Relaxed crystal structures

Ba3TiAu4 (I-43m), relaxed in PBEsol:
{"group": "I-43m", "cell": {"a": 7.583}, "sites": [["Ti", "2a", 0, 0, 0], ["Ba", "6b", 0, 0.5, 0.5], ["Au", "8c", 0.2091, 0.2091, 0.2091]]}

TiAuAl (F-43m), relaxed in PBEsol:
{"group": "F-43m", "cell": {"a": 6.039}, "sites": [["Ti", "4a", 0, 0, 0], ["Al", "4b", 0.5, 0.5, 0.5], ["Au", "4c", 0.25, 0.25, 0.25]]}
